Relaxed structures: InAs0.1875P0.8125/In0.375Al0.625As0.6875Sb0.3125 on InP(001)

Each layer is strained to the substrate's lattice, and an alloy is one quasirandom cell.

A superlattice of the two layers (Al15As20In33P19Sb9), relaxed in r2SCAN:
96
Lattice="8.3226 0 0 0 8.3226 0 0 0 36.0234" pbc="T T T"
In 8.292 4.226 0.688
In 8.271 8.277 0.69
In 4.177 4.308 0.819
In 4.203 8.206 0.778
P 2.046 4.225 2.208
P 6.266 4.223 2.24
As 2.055 8.277 2.24
P 6.258 8.274 2.255
In 6.207 2.096 3.644
In 2.115 2.137 3.677
In 2.051 6.202 3.81
In 6.266 6.238 3.778
P 4.173 2.103 5.18
As 8.311 2.101 5.192
P 4.17 6.226 5.225
P 8.309 6.226 5.277
In 4.201 0.012 6.654
In 4.169 4.155 6.706
In 8.282 8.305 6.714
In 8.317 4.181 6.766
As 2.095 0 8.198
P 2.095 4.16 8.2
P 6.229 4.159 8.201
P 6.228 8.321 8.201
In 2.08 2.12 9.71
In 6.245 2.086 9.666
In 2.087 6.201 9.714
In 6.24 6.231 9.671
P 4.176 2.088 11.144
P 8.312 2.095 11.161
P 4.176 6.223 11.156
P 8.313 6.216 11.167
In 4.166 4.15 12.625
In 4.202 8.32 12.587
In 8.288 8.322 12.606
In 0.005 4.149 12.673
As 2.096 -0.001 14.116
P 2.113 4.14 14.131
P 6.221 4.142 14.103
P 6.234 8.321 14.105
In 6.214 6.225 15.549
In 6.199 2.075 15.581
In 2.122 6.201 15.623
In 2.146 2.098 15.659
P 8.302 6.162 16.991
As 8.304 2.13 17.126
P 4.199 6.241 17.125
P 4.206 2.046 17.197
Al 4.191 4.169 18.372
Al 8.31 4.25 18.354
In 8.251 8.206 18.522
Al 4.258 8.274 18.454
Sb 2.075 4.291 19.92
Sb 6.261 4.265 19.959
Sb 2.197 8.213 20.07
As 6.129 8.171 20.051
In 6.28 1.999 21.514
In 2.002 2.136 21.608
Al 6.213 6.287 21.633
Al 2.106 6.201 21.724
As 8.303 6.254 23.004
As 4.182 6.132 23.078
As 8.279 2.061 23.175
Sb 4.174 2.169 23.262
In 8.301 4.199 24.669
Al 4.176 4.312 24.723
In 4.16 8.173 24.713
In 0.004 8.277 24.693
As 2.188 4.212 26.171
As 6.13 4.218 26.182
As 2.09 8.285 26.281
As 6.236 8.287 26.279
Al 2.218 2.097 27.522
Al 6.118 2.111 27.506
Al 2.113 6.231 27.615
Al 6.215 6.224 27.605
Sb 8.32 2.163 28.939
As 8.317 6.161 28.866
As 4.181 2.061 29.04
As 4.174 6.26 29.01
Al 4.162 4.182 30.363
Al 0.008 4.316 30.421
In 8.237 8.193 30.496
Al 4.246 8.294 30.454
Sb 2.092 4.309 31.983
Sb 6.235 4.287 31.959
As 6.132 8.185 32.037
Sb 2.17 8.226 32.06
In 6.295 2.013 33.505
In 1.967 2.124 33.636
Al 6.2 6.312 33.636
Al 2.106 6.249 33.756
As 8.285 6.262 35.016
As 4.187 6.242 35.078
Sb 4.175 2.11 35.237
As 8.253 2.083 35.218
